Relaxed surfaces of Ca3Au2C16 (P6/mmm)

Miller indices refer to the conventional cell with roughly a = 4.9 Å, c = 12.6 Å. A slab's termination, or an adsorbate's site, needn't be the most stable one. Unless it was free, the lattice is the bulk crystal's, which may come from another functional.

A (0001) slab (2 Au, 16 C and 3 Ca atoms), relaxed in r2SCAN with the first 3 atoms held:
21
Lattice="4.9496 0 0 -2.4748 4.2865 0 0 0 25.2583" pbc="T T F"
Ca 0 0 12.083
Au 2.475 1.429 13.727
Au 0 2.858 13.727
Ca 0 0 7.522
C 1.243 0.718 9.733
C 3.707 0.718 9.733
C 0 1.435 9.733
C 2.475 1.429 9.712
C 0 2.858 9.712
C 2.475 2.851 9.733
C -1.232 3.569 9.733
C 1.232 3.569 9.733
Ca 0 0 15.34
C 1.239 0.715 17.807
C 3.711 0.715 17.807
C 0 1.431 17.807
C 2.475 1.429 17.789
C 0 2.858 17.789
C 2.475 2.856 17.807
C -1.236 3.571 17.807
C 1.236 3.571 17.807

A (0001) slab (4 Au, 32 C and 6 Ca atoms), relaxed in r2SCAN:
42
Lattice="4.9496 0 0 0 8.573 0 0 0 27.4546" pbc="T T F"
Ca 0 0 7.538
C 1.243 0.726 9.729
C 3.707 0.726 9.729
C 0 1.443 9.731
C 2.475 1.439 9.712
C 0 2.868 9.699
C 2.475 2.861 9.691
C 1.236 3.575 9.679
C 3.714 3.575 9.679
C 1.236 4.998 9.679
C 3.714 4.998 9.679
C 0 5.705 9.699
C 2.475 5.712 9.691
C 0 7.13 9.731
C 2.475 7.134 9.712
C 1.243 7.847 9.729
C 3.707 7.847 9.729
Ca 0 0 12.088
Ca 2.475 4.287 12.088
Au 2.475 1.425 13.726
Au 0 2.861 13.728
Au 0 5.712 13.728
Au 2.475 7.148 13.726
Ca 0 0 15.367
Ca 2.475 4.287 15.366
C 0 2.848 17.742
C 2.475 2.844 17.723
C 1.232 3.56 17.725
C 3.718 3.56 17.725
C 1.232 5.013 17.725
C 3.718 5.013 17.725
C 0 5.725 17.742
C 2.475 5.729 17.723
C 1.239 0.711 17.775
C 3.711 0.711 17.775
C 0 1.426 17.764
C 2.475 1.419 17.756
C 0 7.147 17.764
C 2.475 7.154 17.756
C 1.239 7.862 17.775
C 3.711 7.862 17.775
Ca 2.475 4.287 19.916

A (10-15) slab (10 Au, 80 C and 15 Ca atoms), relaxed in r2SCAN with the first 37 atoms held:
105
Lattice="4.9496 0 0 2.4748 24.7784 0 0 0 25.5612" pbc="T T F"
Au 4.95 0.648 10.988
Ca 4.95 3.945 10.977
C 2.475 17.232 11.113
C 4.95 17.229 11.095
C 1.232 8.216 11.226
C 3.718 8.216 11.226
C 2.475 7.595 11.586
C 4.95 7.61 11.598
C 2.475 15.993 11.812
C 4.95 16.008 11.824
C 3.706 15.387 12.184
C 6.193 15.387 12.184
C 2.475 6.374 12.315
C 4.95 6.371 12.297
Ca 2.475 19.658 12.434
Au 2.475 22.955 12.422
C 1.243 5.75 12.657
C 3.706 5.75 12.657
Ca 2.475 9.948 12.781
C 3.706 14.145 12.904
C 6.193 14.145 12.904
Ca 2.475 0.238 13.128
Au 4.95 21.719 13.139
C 2.475 13.522 13.246
C 4.95 13.524 13.264
C 1.243 4.508 13.377
C 3.706 4.508 13.377
C 2.475 3.902 13.749
C 4.95 3.888 13.738
C 2.475 12.3 13.975
C 4.95 12.286 13.963
C 1.232 11.679 14.335
C 3.718 11.679 14.335
C 2.475 2.663 14.448
C 4.95 2.666 14.466
Ca 4.95 15.95 14.585
Au 4.95 19.247 14.573
C 4.921 23.637 7.911
Ca 1.154 0.928 8.042
C 2.452 23.64 7.953
C 3.69 22.923 8.102
C 6.167 22.946 8.083
C 4.935 14.021 8.418
Au 4.892 5.492 8.495
C 2.461 14.022 8.472
C 3.696 13.298 8.57
C 6.18 13.32 8.553
Ca 3.668 16.023 8.615
C 3.696 21.555 8.596
C 6.174 21.567 8.58
C 2.459 20.926 8.909
C 4.939 20.915 8.889
Au 2.413 4.088 9.019
C 1.233 11.92 9.006
C 3.702 11.911 9.023
Ca 2.422 7.054 9.082
C 4.945 11.266 9.317
C 2.466 11.285 9.351
C 2.464 19.664 9.581
C 4.944 19.665 9.588
C 3.708 19.048 9.94
C 6.178 19.046 9.949
C 2.469 10.031 10.047
C 4.947 10.044 10.069
C 1.23 9.419 10.429
C 3.713 9.422 10.433
Ca 5.027 23.262 10.406
Au 2.498 1.819 10.618
C 3.714 17.838 10.712
C 6.185 17.83 10.707
Ca 4.999 13.428 10.785
Ca 4.903 6.461 14.777
C 1.234 2.06 14.851
C 3.712 2.064 14.856
Au 2.498 18.074 14.941
C 1.236 10.473 15.129
C 3.719 10.474 15.129
Ca 2.556 21.412 15.157
C 4.951 9.85 15.49
C 2.48 9.862 15.512
C 3.708 0.849 15.614
C 1.229 0.851 15.623
C 2.467 0.233 15.983
C 4.942 0.232 15.977
C 2.483 8.607 16.205
C 4.953 8.626 16.24
C 1.247 7.981 16.534
Ca 2.419 12.843 16.478
Au 2.412 15.807 16.543
C 3.715 7.972 16.55
C 4.936 23.749 16.655
C 2.465 23.76 16.675
Ca 1.278 3.871 16.961
C 1.253 6.596 16.992
C 3.718 6.573 17.008
C 3.7 23.109 16.985
C 6.172 23.119 16.967
C 2.488 5.872 17.094
C 4.963 5.873 17.147
Au 4.89 14.403 17.067
Ca 6.105 18.967 17.517
C 3.694 21.729 17.48
C 6.167 21.751 17.46
C 4.928 21.034 17.609
C 2.448 21.037 17.651

A (10-12) slab (6 Au, 48 C and 9 Ca atoms), relaxed in r2SCAN:
63
Lattice="4.9496 0 0 0 15.1035 0 0 0 25.4415" pbc="T T F"
Ca 0 4.002 7.36
C 1.234 2.032 7.729
C 3.716 2.032 7.729
C 0 1.457 8.173
C 2.475 1.485 8.153
Au 2.475 5.771 8.447
Ca 2.475 12.784 8.554
C 2.475 0.403 9.141
C 0 0.409 9.173
C 1.238 10.888 9.171
C 3.712 10.888 9.171
C 0 10.308 9.562
C 2.475 10.296 9.589
C 1.233 15.036 9.689
C 3.716 15.036 9.689
Ca 0 6.291 10.353
C 0 9.157 10.475
C 2.475 9.206 10.545
Au 2.475 4.371 10.794
C 1.235 14.149 10.826
C 3.715 14.149 10.826
C 1.243 8.71 11.043
C 3.707 8.71 11.043
C 2.475 13.734 11.399
C 0 13.767 11.417
Ca 2.475 1.434 11.646
Au 0 3.533 11.653
C 1.243 7.877 12.235
C 3.707 7.877 12.235
C 0 12.984 12.609
C 2.475 12.968 12.607
Ca 0 10.237 12.721
C 0 7.49 12.833
C 2.475 7.506 12.834
C 1.243 12.598 13.206
C 3.707 12.598 13.206
Au 0 1.838 13.788
Ca 2.475 3.937 13.796
C 0 6.707 14.025
C 2.475 6.741 14.042
C 1.243 11.765 14.398
C 3.707 11.765 14.398
Au 2.475 1 14.648
C 1.235 6.326 14.616
C 3.715 6.326 14.616
C 2.475 11.269 14.897
C 0 11.317 14.967
Ca 0 14.183 15.088
C 1.233 5.438 15.752
C 3.716 5.438 15.752
C 0 10.167 15.88
C 2.475 10.178 15.852
C 0 4.962 16.269
C 2.475 4.968 16.301
C 1.238 9.587 16.27
C 3.712 9.587 16.27
Ca 2.475 7.691 16.888
Au 2.475 14.703 16.995
C 0 3.914 17.268
C 2.475 3.886 17.289
C 1.234 3.339 17.713
C 3.716 3.339 17.713
Ca 0 1.369 18.082

A (10-11) slab (6 Au, 48 C and 9 Ca atoms), relaxed in r2SCAN with the first 24 atoms held:
63
Lattice="4.9496 0 0 2.4748 13.1526 0 0 0 28.5805" pbc="T T F"
C 3.718 12.217 12.287
C 6.181 12.217 12.287
Ca 4.95 1.529 12.377
C 4.95 7.337 12.861
C 2.475 7.351 12.873
C 2.475 11.983 12.966
C 4.95 11.969 12.954
Ca 4.95 4.639 13.449
C 3.706 7.103 13.54
C 6.193 7.103 13.54
Au 2.475 2.618 14.264
C 2.475 11.504 14.304
C 4.95 11.522 14.304
C 3.706 6.635 14.897
C 6.193 6.635 14.897
Ca 4.95 8.962 14.94
C 3.706 11.288 14.982
C 6.193 11.288 14.982
Au 4.95 2.153 15.615
C 2.475 6.42 15.575
C 4.95 6.401 15.575
C 3.706 10.82 16.339
C 6.193 10.82 16.339
Ca 2.475 0.132 16.43
Au 4.95 5.03 8.056
Ca 2.475 11.442 8.512
C 2.475 9.204 9.016
C 4.95 9.346 9.044
Ca 2.475 2.057 9.369
Ca 2.475 6.172 9.438
C 3.721 8.858 9.614
C 6.178 8.858 9.614
C 4.95 13.015 10.261
C 2.475 13.085 10.284
Au 4.95 3.874 10.495
C 3.719 8.148 10.892
C 6.181 8.148 10.892
C 3.717 12.753 10.93
C 6.182 12.753 10.93
C 2.475 7.883 11.546
C 4.95 7.853 11.535
Au 2.475 3.758 11.769
C 2.475 5.97 16.934
C 4.95 5.957 16.928
C 2.475 10.527 16.996
C 4.95 10.552 17.007
C 1.231 5.742 17.601
C 3.719 5.742 17.601
Ca 2.475 3.286 17.815
Au 4.95 1.186 18.135
C 2.475 9.886 18.274
C 4.95 9.89 18.275
C 3.715 9.527 18.883
C 6.184 9.527 18.883
C 1.226 5.296 18.989
C 3.724 5.296 18.989
C 2.475 5.056 19.638
C 4.95 5.112 19.722
C 3.716 8.708 20.074
C 6.183 8.708 20.074
C 4.95 8.228 20.638
C 2.475 8.279 20.623
Ca 2.475 6.177 21.649

A (10-11) slab (10 Au, 80 C and 15 Ca atoms), relaxed in r2SCAN:
105
Lattice="4.9496 0 0 2.4748 13.1526 0 0 0 35.3869" pbc="T T F"
Ca 2.475 10.852 6.717
C 2.475 8.691 7.619
C 4.95 8.784 7.595
C 3.721 8.427 8.263
C 6.178 8.427 8.263
Ca 2.475 5.804 8.537
C 2.475 12.219 8.619
C 4.95 12.175 8.556
C 3.723 12.126 9.31
C 6.176 12.126 9.31
Au 4.95 4.199 9.4
C 3.719 7.913 9.628
C 6.18 7.913 9.628
Ca 4.95 1.225 10.065
C 2.475 7.703 10.305
C 4.95 7.665 10.295
Au 2.475 3.302 10.495
C 3.719 11.921 10.757
C 6.18 11.921 10.757
C 2.475 11.77 11.448
C 4.95 11.78 11.454
C 2.475 7.196 11.641
C 4.95 7.191 11.639
C 3.707 6.95 12.309
C 6.192 6.95 12.309
Ca 4.95 4.321 12.407
C 2.475 11.424 12.834
C 4.95 11.434 12.838
Au 2.475 2.566 13.225
C 3.706 11.235 13.523
C 6.193 11.235 13.523
C 1.243 6.503 13.677
C 3.707 6.503 13.677
Ca 4.95 8.845 13.689
Au 4.95 2.003 14.439
C 2.475 6.315 14.363
C 4.95 6.291 14.362
C 3.706 10.807 14.9
C 6.194 10.807 14.9
Ca 2.475 0.083 15.148
C 2.475 10.56 15.572
C 4.95 10.582 15.585
C 2.475 5.875 15.717
C 4.95 5.885 15.728
Ca 2.475 3.202 16.306
C 1.232 5.646 16.402
C 3.718 5.646 16.402
C 2.475 10.125 16.929
C 4.95 10.11 16.931
Au 4.95 1.211 17.117
C 3.717 9.914 17.618
C 6.182 9.914 17.618
Ca 2.475 7.565 17.693
C 1.233 5.215 17.769
C 3.717 5.215 17.769
Au 2.475 0.766 18.27
C 2.475 5.004 18.458
C 4.95 5.019 18.455
C 3.718 9.483 18.985
C 6.182 9.483 18.985
Ca 2.475 11.927 19.081
C 4.95 9.245 19.659
C 2.475 9.255 19.67
C 4.95 4.548 19.802
C 2.475 4.569 19.815
Ca 4.95 1.894 20.239
C 1.244 4.322 20.486
C 3.706 4.322 20.486
Au 4.95 13.126 20.947
C 2.475 8.814 21.024
C 4.95 8.838 21.025
Ca 4.95 6.284 21.697
C 3.707 8.626 21.71
C 6.192 8.626 21.71
C 1.244 3.894 21.864
C 3.706 3.894 21.864
Au 2.475 12.563 22.161
C 4.95 3.695 22.549
C 2.475 3.705 22.553
Ca 4.95 10.808 22.98
C 3.707 8.179 23.078
C 6.192 8.179 23.078
C 2.475 7.933 23.746
C 4.95 7.938 23.748
C 4.95 3.349 23.933
C 2.475 3.359 23.939
C 1.23 3.209 24.63
C 3.719 3.209 24.63
Au 2.475 11.827 24.891
C 2.475 7.427 25.081
C 4.95 7.464 25.092
Ca 2.475 0.752 25.322
C 3.719 7.216 25.758
C 6.18 7.216 25.758
Au 4.95 10.931 25.987
C 1.226 3.003 26.076
C 3.723 3.003 26.076
C 2.475 2.91 26.768
C 4.95 2.954 26.831
Ca 2.475 9.326 26.85
C 3.721 6.703 27.124
C 6.178 6.703 27.124
C 4.95 6.346 27.792
C 2.475 6.438 27.768
Ca 2.475 4.278 28.67

A (11-23) slab (10 Au, 80 C and 15 Ca atoms), relaxed in r2SCAN with the first 32 atoms held:
105
Lattice="8.573 0 0 4.2865 14.4824 0 0 0 25.6344" pbc="T T F"
Ca 8.573 4.213 11.608
C 7.855 6.876 11.75
C 9.291 6.876 11.75
C 3.569 6.87 11.76
C 5.004 6.87 11.76
Ca 4.287 9.408 11.827
C 3.569 11.945 11.894
C 5.004 11.945 11.894
C 7.855 11.939 11.904
C 9.291 11.939 11.904
Ca 4.287 0.12 12.046
C 7.138 6.238 12.817
C 10.009 6.238 12.817
C 2.858 6.253 12.826
C 5.715 6.253 12.826
Au 1.429 1.532 12.89
Au 7.144 1.532 12.89
C 5.722 11.308 12.962
C 7.144 11.293 12.953
C 10.002 11.293 12.953
C 11.424 11.308 12.962
Ca 4.287 2.944 13.733
C 3.569 5.607 13.875
C 5.004 5.607 13.875
C 7.855 5.601 13.885
C 9.291 5.601 13.885
Ca 8.573 8.139 13.952
C 3.569 10.671 14.029
C 5.004 10.671 14.029
C 7.855 10.677 14.019
C 9.291 10.677 14.019
Ca 4.287 13.334 14.171
Ca 4.287 12.096 7.076
C 7.903 14.31 7.593
C 9.243 14.31 7.593
C 0.653 0.029 7.746
C 7.92 0.029 7.746
Ca 8.573 10.928 7.966
Ca 4.287 2.116 8.056
C 3.592 10.118 8.054
C 4.981 10.118 8.054
C 7.145 13.665 8.611
C 10.001 13.665 8.611
C 5.733 13.755 8.667
C 11.413 13.755 8.667
C 2.84 9.162 8.831
C 5.733 9.162 8.831
Au 1.41 3.903 8.935
Au 7.163 3.903 8.935
C 7.148 9.215 8.867
C 9.998 9.215 8.867
C 3.564 8.24 9.668
C 5.009 8.24 9.668
C 5 13.133 9.743
C 7.859 13.063 9.702
C 9.287 13.063 9.702
C 12.146 13.133 9.743
C 7.837 8.367 9.751
C 9.309 8.367 9.751
Ca 4.287 5.173 9.863
Ca 8.573 1.316 9.96
C 2.844 7.518 10.686
C 5.729 7.518 10.686
C 7.146 7.569 10.712
C 10 7.569 10.712
C 5.719 12.542 10.825
C 7.139 12.518 10.819
C 10.007 12.518 10.819
C 11.427 12.542 10.825
Au 2.912 2.673 10.9
Au 5.661 2.673 10.9
Au 2.889 0.2 14.81
Au 5.684 0.2 14.81
C 2.845 5 14.947
C 5.728 5 14.947
C 7.146 4.989 14.961
C 10 4.989 14.961
C 5.705 9.956 15.059
C 7.124 10.023 15.089
C 10.022 10.023 15.089
C 11.441 9.956 15.059
C 3.564 4.333 15.985
C 5.009 4.333 15.985
C 7.836 4.339 16.027
C 9.31 4.339 16.027
C 3.572 9.126 15.988
C 5.001 9.126 15.988
Ca 8.573 12.193 15.957
C 7.861 9.316 16.105
C 9.285 9.316 16.105
C 2.78 8.226 16.807
C 5.793 8.226 16.807
C 7.11 8.371 16.847
C 10.036 8.371 16.847
Au 5.734 13.495 16.899
Au 11.412 13.495 16.899
C 1.424 3.59 16.996
C 2.834 3.569 16.964
C 5.739 3.569 16.964
C 7.149 3.59 16.996
Ca 4.287 6.395 17.478
Ca 8.573 1.766 17.595
C 3.594 2.61 17.723
C 4.979 2.61 17.723
Ca 4.287 0.436 17.91

A (11-22) slab (10 Au, 80 C and 15 Ca atoms), relaxed in r2SCAN with the first 45 atoms held:
105
Lattice="8.573 0 0 0 13.3835 0 0 0 28.1432" pbc="T T F"
Au 2.858 3.946 11.772
Au 5.715 3.946 11.772
Ca 4.287 10.638 11.772
C 0.718 8.126 12.098
C 3.569 8.121 12.109
C 5.004 8.121 12.109
C 7.855 8.126 12.098
Ca 0 5.474 12.381
C 1.429 12.678 12.585
C 2.851 12.694 12.591
C 5.722 12.694 12.591
C 7.144 12.678 12.585
C 1.436 7.666 13.253
C 2.858 7.682 13.259
C 5.715 7.682 13.259
C 7.138 7.666 13.253
Ca 4.287 1.503 13.463
C 0.718 12.239 13.735
C 3.569 12.234 13.746
C 5.004 12.234 13.746
C 7.855 12.239 13.735
Au 1.429 3.031 14.072
Au 7.144 3.031 14.072
Ca 0 9.722 14.072
C 0.718 7.206 14.408
C 3.569 7.21 14.397
C 5.004 7.21 14.397
C 7.855 7.206 14.408
Ca 4.287 4.559 14.68
C 1.436 11.779 14.89
C 2.858 11.763 14.884
C 5.715 11.763 14.884
C 7.138 11.779 14.89
C 1.429 6.767 15.559
C 2.851 6.751 15.552
C 5.722 6.751 15.552
C 7.144 6.767 15.559
Ca 0 0.587 15.763
C 0.718 11.319 16.045
C 3.569 11.323 16.035
C 5.004 11.323 16.035
C 7.855 11.319 16.045
Au 2.858 2.115 16.371
Au 5.715 2.115 16.371
Ca 4.287 8.807 16.371
C 3.671 9.916 7.65
C 4.902 9.916 7.65
Ca 0 7.8 8.045
C 2.766 9.579 8.682
C 5.807 9.579 8.682
C 1.389 9.74 8.726
C 7.184 9.74 8.726
Ca 0 11.845 8.863
C 3.671 0.57 9.248
C 4.902 0.57 9.248
Au 1.39 5.272 9.728
Au 7.183 5.272 9.728
C 3.569 9.057 9.796
C 5.004 9.057 9.796
C 0.728 9.301 9.915
C 7.845 9.301 9.915
C 1.383 0.134 10.218
C 7.19 0.134 10.218
C 2.768 0.175 10.257
C 5.805 0.175 10.257
Ca 4.287 6.153 10.307
Ca 0 2.17 10.48
C 2.843 8.615 10.966
C 5.73 8.615 10.966
C 1.429 8.688 11
C 7.144 8.688 11
C 0.726 13.071 11.401
C 3.568 13.149 11.416
C 5.005 13.149 11.416
C 7.847 13.071 11.401
C 3.568 6.296 16.727
C 5.005 6.296 16.727
C 0.726 6.374 16.743
C 7.847 6.374 16.743
C 1.429 10.757 17.143
C 7.144 10.757 17.143
C 2.843 10.83 17.177
C 5.73 10.83 17.177
Ca 0 3.892 17.663
Ca 4.287 13.292 17.836
C 1.383 5.927 17.926
C 2.768 5.887 17.887
C 5.805 5.887 17.887
C 7.19 5.927 17.926
C 0.728 10.144 18.228
C 7.845 10.144 18.228
C 3.569 10.387 18.348
C 5.004 10.387 18.348
Au 1.39 0.789 18.416
Au 7.183 0.789 18.416
C 3.671 5.491 18.895
C 4.902 5.491 18.895
Ca 0 7.599 19.281
C 1.389 9.705 19.418
C 7.184 9.705 19.418
C 2.766 9.865 19.461
C 5.807 9.865 19.461
Ca 0 11.645 20.098
C 3.671 9.528 20.494
C 4.902 9.528 20.494

A (11-20) slab (10 Au, 80 C and 15 Ca atoms), relaxed in r2SCAN:
105
Lattice="8.573 0 0 0 12.4346 0 0 0 27.3825" pbc="T T F"
C 3.671 2.179 7.641
C 4.902 2.179 7.641
C 3.671 10.255 7.641
C 4.902 10.255 7.641
Ca 0 0 8.02
Ca 0 4.111 8.647
Ca 0 8.324 8.647
C 1.385 2.03 8.703
C 7.188 2.03 8.703
C 2.766 2.14 8.724
C 5.807 2.14 8.724
C 2.766 10.295 8.724
C 5.807 10.295 8.724
C 1.385 10.405 8.703
C 7.188 10.405 8.703
Au 2.879 6.217 9.104
Au 5.694 6.217 9.104
C 0.727 2.009 9.969
C 7.846 2.009 9.969
C 3.568 2.194 9.953
C 5.005 2.194 9.953
C 3.568 10.24 9.953
C 5.005 10.24 9.953
C 0.727 10.426 9.969
C 7.846 10.426 9.969
Ca 4.287 0 11.145
C 1.428 2.112 11.211
C 7.145 2.112 11.211
C 2.843 2.166 11.209
C 5.73 2.166 11.209
C 1.428 10.323 11.211
C 2.843 10.268 11.209
C 5.73 10.268 11.209
C 7.145 10.323 11.211
Ca 4.287 4.551 11.331
Ca 4.287 7.884 11.331
Au 1.369 6.217 11.392
Au 7.204 6.217 11.392
C 0.717 2.162 12.443
C 7.856 2.162 12.443
C 0.717 10.272 12.443
C 7.856 10.272 12.443
C 3.569 2.179 12.457
C 5.004 2.179 12.457
C 3.569 10.255 12.457
C 5.004 10.255 12.457
Ca 0 0 13.691
C 1.44 2.178 13.691
C 2.854 2.179 13.691
C 5.719 2.179 13.691
C 7.133 2.178 13.691
Ca 0 4.566 13.691
Au 2.907 6.217 13.691
Au 5.666 6.217 13.691
Ca 0 7.868 13.691
C 1.44 10.257 13.691
C 2.854 10.256 13.691
C 5.719 10.256 13.691
C 7.133 10.257 13.691
C 0.717 2.162 14.939
C 3.569 2.179 14.926
C 5.004 2.179 14.926
C 7.856 2.162 14.939
C 0.717 10.272 14.939
C 3.569 10.255 14.926
C 5.004 10.255 14.926
C 7.856 10.272 14.939
Au 1.369 6.217 15.99
Au 7.204 6.217 15.99
Ca 4.287 4.551 16.052
Ca 4.287 7.884 16.052
Ca 4.287 0 16.238
C 1.428 2.112 16.172
C 7.145 2.112 16.172
C 2.843 2.166 16.174
C 5.73 2.166 16.174
C 1.428 10.323 16.172
C 2.843 10.268 16.174
C 5.73 10.268 16.174
C 7.145 10.323 16.172
C 0.727 2.009 17.414
C 7.846 2.009 17.414
C 3.568 2.194 17.43
C 5.005 2.194 17.43
C 3.568 10.24 17.43
C 5.005 10.24 17.43
C 0.727 10.426 17.414
C 7.846 10.426 17.414
Au 2.879 6.217 18.278
Au 5.694 6.217 18.278
C 1.385 2.03 18.68
C 7.188 2.03 18.68
C 2.766 2.14 18.659
C 5.807 2.14 18.659
Ca 0 4.111 18.736
Ca 0 8.324 18.736
C 2.766 10.295 18.659
C 5.807 10.295 18.659
C 1.385 10.405 18.68
C 7.188 10.405 18.68
Ca 0 0 19.363
C 3.671 2.179 19.741
C 4.902 2.179 19.741
C 3.671 10.255 19.741
C 4.902 10.255 19.741

A (11-21) slab (10 Au, 80 C and 15 Ca atoms), relaxed in r2SCAN with the first 41 atoms held:
105
Lattice="8.573 0 0 4.2865 12.6784 0 0 0 28.0088" pbc="T T F"
C 1.436 1.205 12.009
C 2.858 1.188 12.006
C 5.715 1.188 12.006
C 7.138 1.205 12.009
C 3.569 9.299 12.364
C 5.004 9.299 12.364
C 7.855 9.301 12.353
C 9.291 9.301 12.353
Ca 8.573 3.518 12.47
Au 2.858 5.132 12.791
Au 5.715 5.132 12.791
Ca 8.573 6.745 13.112
C 0.718 0.962 13.229
C 3.569 0.964 13.217
C 5.004 0.964 13.217
C 7.855 0.962 13.229
C 5.715 9.075 13.576
C 7.138 9.058 13.572
C 10.009 9.058 13.572
C 11.431 9.075 13.576
Ca 8.573 11.229 14.004
C 1.429 0.705 14.433
C 2.851 0.722 14.436
C 5.722 0.722 14.436
C 7.144 0.705 14.433
C 3.569 8.818 14.78
C 5.004 8.818 14.78
C 7.855 8.816 14.792
C 9.291 8.816 14.792
Ca 4.287 3.035 14.897
Au 7.144 4.648 15.218
Au 10.002 4.648 15.218
Ca 4.287 6.261 15.539
C 0.718 0.481 15.644
C 7.855 0.481 15.644
C 3.569 0.479 15.656
C 5.004 0.479 15.656
C 5.722 8.575 16
C 7.144 8.592 16.003
C 10.002 8.592 16.003
C 11.424 8.575 16
C 3.671 10.183 7.639
C 4.902 10.183 7.639
C 7.957 1.833 8.494
C 9.189 1.833 8.494
Ca 8.573 8.118 8.494
Ca 8.573 12.31 8.475
C 5.808 10.056 8.717
C 11.338 10.056 8.717
C 7.187 10.198 8.723
C 9.959 10.198 8.723
C 2.902 1.514 9.517
C 5.671 1.514 9.517
C 1.521 1.611 9.554
C 7.052 1.611 9.554
Ca 4.287 3.545 9.699
C 3.569 9.782 9.915
C 5.004 9.782 9.915
C 7.845 10.009 9.976
C 9.301 10.009 9.976
Au 7.148 5.879 10.485
Au 9.998 5.879 10.485
C 3.56 1.297 10.765
C 5.013 1.297 10.765
C 0.718 1.443 10.772
C 7.855 1.443 10.772
Ca 4.287 7.11 10.982
C 5.73 9.571 11.15
C 11.416 9.571 11.15
C 7.144 9.635 11.165
C 10.002 9.635 11.165
Ca 4.287 11.722 11.54
Ca 4.287 10.734 16.462
C 1.441 0.22 16.863
C 2.857 0.171 16.851
C 5.716 0.171 16.851
C 7.132 0.22 16.863
Ca 8.573 2.708 17.121
C 3.567 8.345 17.239
C 5.006 8.345 17.239
C 7.847 8.454 17.243
C 9.299 8.454 17.243
Au 2.92 4.032 17.425
Au 5.653 4.032 17.425
C 7.845 12.507 18.048
C 9.301 12.507 18.048
C 5.004 12.665 18.094
C 12.142 12.665 18.094
C 5.805 8.195 18.46
C 11.341 8.195 18.46
C 7.189 8.268 18.494
C 9.957 8.268 18.494
Ca 8.573 6.24 18.694
C 7.189 12.28 19.291
C 9.957 12.28 19.291
C 5.805 12.374 19.288
C 11.341 12.374 19.288
C 3.671 8.007 19.526
C 4.902 8.007 19.526
Au 1.383 3.508 19.619
Au 7.19 3.508 19.619
Ca 8.573 10.183 19.553
Ca 4.287 1.722 19.658
C 4.902 12.189 20.356
C 12.244 12.189 20.356

A (11-23) slab (10 Au, 80 C and 15 Ca atoms), relaxed in r2SCAN with the first 38 atoms held:
105
Lattice="8.573 0 0 4.2865 14.4824 0 0 0 25.5023" pbc="T T F"
Au 2.858 0.263 10.775
Au 5.715 0.263 10.775
C 5.715 10.025 10.838
C 7.138 10.039 10.847
C 10.009 10.039 10.847
C 11.431 10.025 10.838
Ca 8.573 1.675 11.618
C 3.569 4.332 11.77
C 5.004 4.332 11.77
C 7.855 4.338 11.76
C 9.291 4.338 11.76
Ca 4.287 6.87 11.837
C 3.569 9.408 11.904
C 5.004 9.408 11.904
C 7.855 9.402 11.914
C 9.291 9.402 11.914
Ca 8.573 12.065 12.056
C 1.436 3.701 12.827
C 2.858 3.716 12.836
C 5.715 3.716 12.836
C 7.138 3.701 12.827
Au 5.715 13.477 12.899
Au 11.431 13.477 12.899
C 2.851 8.771 12.972
C 5.722 8.771 12.972
C 7.144 8.756 12.963
C 10.002 8.756 12.963
Ca 4.287 0.407 13.743
C 3.569 3.07 13.885
C 5.004 3.07 13.885
C 7.855 3.064 13.895
C 9.291 3.064 13.895
Ca 8.573 5.601 13.962
C 3.569 8.133 14.039
C 5.004 8.133 14.039
C 7.855 8.139 14.029
C 9.291 8.139 14.029
Ca 4.287 10.796 14.181
Ca 4.287 9.487 7.126
C 7.944 6.8 7.583
C 9.202 6.8 7.583
C 3.64 11.962 7.734
C 4.933 11.962 7.734
C 7.9 12.135 7.82
C 9.246 12.135 7.82
C 3.597 7.401 7.921
C 4.976 7.401 7.921
Ca 8.573 14.392 7.871
C 7.095 6.264 8.576
C 10.051 6.264 8.576
C 2.878 6.428 8.674
C 5.695 6.428 8.674
C 5.744 11.271 8.688
C 7.15 11.323 8.71
C 9.996 11.323 8.71
C 11.402 11.271 8.688
Au 1.39 1.55 8.861
Au 7.183 1.55 8.861
C 3.573 5.648 9.646
C 5 5.648 9.646
C 7.859 5.556 9.598
C 9.287 5.556 9.598
Ca 8.573 8.186 9.599
C 3.574 10.611 9.75
C 4.999 10.611 9.75
Ca 4.287 2.779 9.809
C 7.858 10.683 9.771
C 9.288 10.683 9.771
Ca 4.287 13.325 9.874
C 2.846 4.962 10.693
C 5.727 4.962 10.693
C 7.146 4.961 10.689
C 10 4.961 10.689
Au 7.19 12.243 14.83
Au 9.956 12.243 14.83
C 1.427 2.431 14.957
C 2.852 2.436 14.952
C 5.721 2.436 14.952
C 7.146 2.431 14.957
C 2.867 7.409 15.064
C 5.706 7.409 15.064
C 7.126 7.491 15.101
C 10.02 7.491 15.101
C 3.557 1.738 15.989
C 5.016 1.738 15.989
C 0.718 1.77 16
C 7.855 1.77 16
C 3.57 6.56 15.975
C 5.003 6.56 15.975
Ca 8.573 9.8 15.995
C 7.861 6.771 16.108
C 9.285 6.771 16.108
Ca 4.287 13.631 16.064
C 2.777 5.647 16.776
C 5.796 5.647 16.776
C 7.113 5.799 16.816
C 10.033 5.799 16.816
Au 5.698 10.988 16.822
Au 11.448 10.988 16.822
C 1.461 0.93 16.882
C 2.82 0.928 16.92
C 5.753 0.928 16.92
C 7.112 0.93 16.882
Ca 4.287 3.793 17.425
Ca 8.573 13.475 17.362
